Relaxed structures: I4/mcm Co2B(110) on Pnma BiF3(010)

2 cells of Co2B(110) on 1 of BiF3(010), with [001] along [001]; the film is strained by +3.0% and −2.4% in the plane and −0.3% along its normal. The learned potential PET-MAD placed the film on the substrate, for up to three pairs of terminations. DFT then relaxed up to 6 Å on each side of the interface, with the rest of the substrate held and the rest of the film rigid, and the same atoms of each slab alone.

The interface (16 B, 12 Bi, 32 Co and 36 F atoms), relaxed in r2SCAN+rVV10:
96
Lattice="4.3694 0 0 0 6.7806 0 0 0 48" pbc="T T F"
F 3.867 1.042 6.633
F 2.676 4.439 6.635
Bi 2.583 2.595 7.92
Bi 3.962 5.985 7.914
F 1.877 0.024 7.976
F 0.305 3.41 7.971
F 3.914 1.081 9.259
F 2.639 4.474 9.257
F 1.773 2.291 10.227
F 0.413 5.68 10.232
Bi 0.294 0.844 11.53
F 4.074 3.293 11.537
Bi 1.883 4.236 11.532
F 2.485 6.684 11.538
F 1.758 2.28 12.846
F 0.427 5.67 12.846
F 3.943 1.111 13.817
F 2.611 4.501 13.817
F 1.885 0.097 15.118
Bi 2.48 2.506 15.118
F 0.3 3.488 15.118
Bi 4.074 5.897 15.118
F 3.943 1.111 16.419
F 2.611 4.501 16.419
F 1.758 2.28 17.39
F 0.427 5.67 17.39
Bi 0.295 0.884 18.691
F 4.069 3.293 18.691
Bi 1.89 4.274 18.691
F 2.485 6.683 18.691
F 1.758 2.28 19.992
F 0.427 5.67 19.992
F 3.943 1.111 20.963
F 2.611 4.501 20.963
F 0.322 3.509 22.189
F 1.955 0.066 22.349
Bi 2.456 2.55 22.255
Bi 4.049 5.86 22.278
F 2.668 4.438 23.53
F 4.056 1.231 23.552
F 1.876 2.135 24.605
F 0.38 5.8 24.561
Bi 0.363 0.94 25.642
F 2.386 6.65 25.968
F 4.338 3.337 26.08
Bi 2.227 4.351 26.35
F 2.199 2.043 27.142
F 0.137 5.642 27.136
Co 0.06 4.282 28.739
Co 2.265 0.887 28.774
Co 2.247 3.242 28.865
Co 0.075 6.638 28.94
Co 0.07 2.01 29.92
Co 2.255 5.391 29.89
B 1.304 0.379 30.503
B 3.211 0.378 30.508
B 1.029 3.76 30.482
B 3.477 3.76 30.484
Co 2.255 2.131 31.057
Co 0.071 5.509 31.057
Co 0.07 0.911 32.226
Co 0.069 3.234 32.243
Co 2.254 4.304 32.217
Co 2.255 6.623 32.243
Co 2.254 2.09 33.413
Co 0.07 5.478 33.417
B 1.162 0.386 33.962
B 3.347 0.386 33.962
B 1.162 3.776 33.962
B 3.347 3.776 33.962
Co 0.07 2.081 34.527
Co 2.254 5.472 34.527
Co 2.254 0.939 35.694
Co 2.254 3.224 35.694
Co 0.07 4.329 35.694
Co 0.07 6.614 35.694
Co 0.07 2.081 36.861
Co 2.254 5.472 36.861
B 1.162 0.386 37.426
B 3.347 0.386 37.426
B 1.162 3.776 37.426
B 3.347 3.776 37.426
Co 2.254 2.081 37.991
Co 0.07 5.472 37.991
Co 0.07 0.939 39.158
Co 0.07 3.224 39.158
Co 2.254 4.329 39.158
Co 2.254 6.614 39.158
Co 2.254 2.081 40.325
Co 0.07 5.472 40.325
B 1.162 0.386 40.89
B 3.347 0.386 40.89
B 1.162 3.776 40.89
B 3.347 3.776 40.89
Co 0.07 2.081 41.455
Co 2.254 5.472 41.455

The slab of Pnma BiF3(010) alone (12 Bi and 36 F atoms), relaxed in r2SCAN+rVV10:
48
Lattice="4.3694 0 0 0 6.7806 0 0 0 33.6" pbc="T T F"
F 3.867 1.042 6.524
F 2.676 4.439 6.526
Bi 2.583 2.595 7.81
Bi 3.962 5.985 7.804
F 1.877 0.024 7.867
F 0.305 3.41 7.862
F 3.914 1.081 9.15
F 2.639 4.474 9.148
F 1.773 2.291 10.118
F 0.413 5.68 10.123
Bi 0.294 0.844 11.42
F 4.074 3.293 11.427
Bi 1.883 4.236 11.422
F 2.485 6.684 11.429
F 1.758 2.28 12.736
F 0.427 5.67 12.736
F 3.943 1.111 13.708
F 2.611 4.501 13.708
F 1.885 0.097 15.009
Bi 2.48 2.506 15.009
F 0.3 3.488 15.009
Bi 4.074 5.897 15.009
F 3.943 1.111 16.309
F 2.611 4.501 16.309
F 1.758 2.28 17.281
F 0.427 5.67 17.281
Bi 0.295 0.884 18.582
F 4.069 3.293 18.582
Bi 1.89 4.274 18.582
F 2.485 6.683 18.582
F 1.758 2.28 19.882
F 0.427 5.67 19.882
F 3.943 1.111 20.854
F 2.611 4.501 20.854
F 1.885 0.094 22.154
Bi 2.493 2.549 22.157
F 0.3 3.484 22.154
Bi 4.057 5.938 22.155
F 3.954 1.095 23.473
F 2.597 4.486 23.473
F 1.725 2.303 24.424
F 0.455 5.693 24.423
F 4.061 3.362 25.687
F 2.488 6.754 25.689
Bi 0.397 0.769 25.753
Bi 1.78 4.158 25.756
F 1.697 2.343 27.035
F 0.48 5.731 27.033

The strained slab of I4/mcm Co2B(110) alone (16 B and 32 Co atoms), relaxed in r2SCAN+rVV10:
48
Lattice="4.3694 0 0 0 6.7806 0 0 0 25.92" pbc="T T F"
Co 2.247 1.031 6.71
Co 2.247 3.319 6.71
Co 0.062 4.422 6.71
Co 0.062 6.71 6.71
Co 0.063 2.175 7.746
Co 2.247 5.566 7.746
B 1.155 0.48 8.354
B 3.34 0.48 8.354
B 1.155 3.87 8.354
B 3.339 3.87 8.354
Co 2.247 2.175 8.919
Co 0.063 5.565 8.919
Co 0.063 1.016 10.074
Co 0.063 3.334 10.074
Co 2.247 4.406 10.074
Co 2.247 6.725 10.074
Co 2.247 2.175 11.275
Co 0.062 5.565 11.275
B 1.155 0.48 11.811
B 3.34 0.48 11.811
B 1.155 3.87 11.811
B 3.34 3.87 11.811
Co 0.063 2.175 12.376
Co 2.247 5.566 12.376
Co 2.247 1.033 13.544
Co 2.247 3.317 13.544
Co 0.063 4.423 13.544
Co 0.063 6.708 13.544
Co 0.063 2.175 14.711
Co 2.247 5.566 14.711
B 1.155 0.48 15.276
B 3.34 0.48 15.276
B 1.155 3.87 15.276
B 3.34 3.87 15.276
Co 2.247 2.175 15.841
Co 0.063 5.566 15.841
Co 0.063 1.033 17.008
Co 0.063 3.317 17.008
Co 2.247 4.423 17.008
Co 2.247 6.708 17.008
Co 2.247 2.175 18.175
Co 0.063 5.566 18.175
B 1.155 0.48 18.74
B 3.34 0.48 18.74
B 1.155 3.87 18.74
B 3.34 3.87 18.74
Co 0.063 2.175 19.305
Co 2.247 5.566 19.305

The interface (16 B, 12 Bi, 32 Co and 36 F atoms), relaxed in r2SCAN+rVV10:
96
Lattice="4.3694 0 0 0 6.7806 0 0 0 50.4" pbc="T T F"
F 3.867 1.042 7.657
F 2.676 4.439 7.659
Bi 2.583 2.595 8.944
Bi 3.962 5.985 8.938
F 1.877 0.024 9.001
F 0.305 3.41 8.996
F 3.914 1.081 10.283
F 2.639 4.474 10.281
F 1.773 2.291 11.251
F 0.413 5.68 11.256
Bi 0.294 0.844 12.554
F 4.074 3.293 12.561
Bi 1.883 4.236 12.556
F 2.485 6.684 12.562
F 1.758 2.28 13.87
F 0.427 5.67 13.87
F 3.943 1.111 14.842
F 2.611 4.501 14.842
F 1.885 0.097 16.142
Bi 2.48 2.506 16.142
F 0.3 3.488 16.142
Bi 4.074 5.897 16.142
F 3.943 1.111 17.443
F 2.611 4.501 17.443
F 1.758 2.28 18.415
F 0.427 5.67 18.415
Bi 0.295 0.884 19.715
F 4.069 3.293 19.715
Bi 1.89 4.274 19.715
F 2.485 6.683 19.715
F 1.758 2.28 21.016
F 0.427 5.67 21.016
F 3.943 1.111 21.988
F 2.611 4.501 21.988
F 1.873 0.09 23.252
Bi 2.474 2.541 23.277
F 0.312 3.486 23.261
Bi 4.08 5.927 23.276
F 3.951 1.077 24.596
F 2.604 4.474 24.611
F 1.711 2.273 25.5
F 0.431 5.64 25.502
Bi 0.308 0.787 26.844
F 4.129 3.267 26.787
Bi 1.861 4.192 26.846
F 2.412 6.665 26.762
F 1.905 2.178 27.97
F 0.266 5.549 27.967
Co 2.207 2.203 29.98
Co 0.001 5.593 29.98
B 0.918 0.652 30.489
B 3.482 0.655 30.456
B 1.287 4.044 30.488
B 3.093 4.044 30.457
Co 0.006 2.448 30.95
Co 2.2 5.839 30.949
Co 0.009 0.085 32.215
Co 2.193 1.17 32.19
Co 2.194 3.475 32.215
Co 0.01 4.56 32.19
Co 0.009 2.341 33.343
Co 2.194 5.732 33.343
B 1.085 0.632 33.932
B 3.302 0.632 33.931
B 1.117 4.022 33.932
B 3.271 4.022 33.931
Co 2.194 2.313 34.474
Co 0.009 5.703 34.474
Co 2.194 0.076 35.656
Co 0.009 1.182 35.656
Co 0.009 3.466 35.656
Co 2.194 4.572 35.656
Co 2.194 2.324 36.823
Co 0.009 5.714 36.823
B 1.101 0.629 37.388
B 3.286 0.629 37.388
B 1.101 4.019 37.388
B 3.286 4.019 37.388
Co 0.009 2.324 37.953
Co 2.194 5.714 37.953
Co 0.009 0.076 39.12
Co 2.194 1.182 39.12
Co 2.194 3.466 39.12
Co 0.009 4.572 39.12
Co 0.009 2.324 40.288
Co 2.194 5.714 40.288
B 1.101 0.629 40.853
B 3.286 0.629 40.853
B 1.101 4.019 40.853
B 3.286 4.019 40.853
Co 2.194 2.324 41.418
Co 0.009 5.714 41.418
Co 2.194 0.076 42.585
Co 0.009 1.182 42.585
Co 0.009 3.466 42.585
Co 2.194 4.572 42.585

The strained slab of I4/mcm Co2B(110) alone (16 B and 32 Co atoms), relaxed in r2SCAN+rVV10:
48
Lattice="4.3694 0 0 0 6.7806 0 0 0 25.92" pbc="T T F"
Co 2.186 2.286 6.708
Co 0.001 5.677 6.708
B 1.093 0.592 7.217
B 3.278 0.592 7.217
B 1.094 3.982 7.217
B 3.277 3.982 7.217
Co 0.001 2.287 7.666
Co 2.186 5.677 7.666
Co 0.001 0.057 8.922
Co 2.186 1.127 8.922
Co 2.186 3.447 8.922
Co 0.001 4.517 8.922
Co 0.001 2.287 10.062
Co 2.186 5.677 10.062
B 1.093 0.592 10.65
B 3.278 0.592 10.65
B 1.093 3.982 10.65
B 3.278 3.982 10.65
Co 2.186 2.287 11.193
Co 0.001 5.677 11.193
Co 2.186 0.039 12.376
Co 0.001 1.145 12.376
Co 0.001 3.429 12.376
Co 2.186 4.535 12.376
Co 2.186 2.287 13.544
Co 0.001 5.677 13.544
B 1.093 0.592 14.109
B 3.278 0.592 14.109
B 1.093 3.982 14.109
B 3.278 3.982 14.109
Co 0.001 2.287 14.674
Co 2.186 5.677 14.674
Co 0.001 0.039 15.841
Co 2.186 1.145 15.841
Co 2.186 3.429 15.841
Co 0.001 4.535 15.841
Co 0.001 2.287 17.008
Co 2.186 5.677 17.008
B 1.093 0.592 17.573
B 3.278 0.592 17.573
B 1.093 3.982 17.573
B 3.278 3.982 17.573
Co 2.186 2.287 18.138
Co 0.001 5.677 18.138
Co 2.186 0.039 19.305
Co 0.001 1.145 19.305
Co 0.001 3.429 19.305
Co 2.186 4.535 19.305
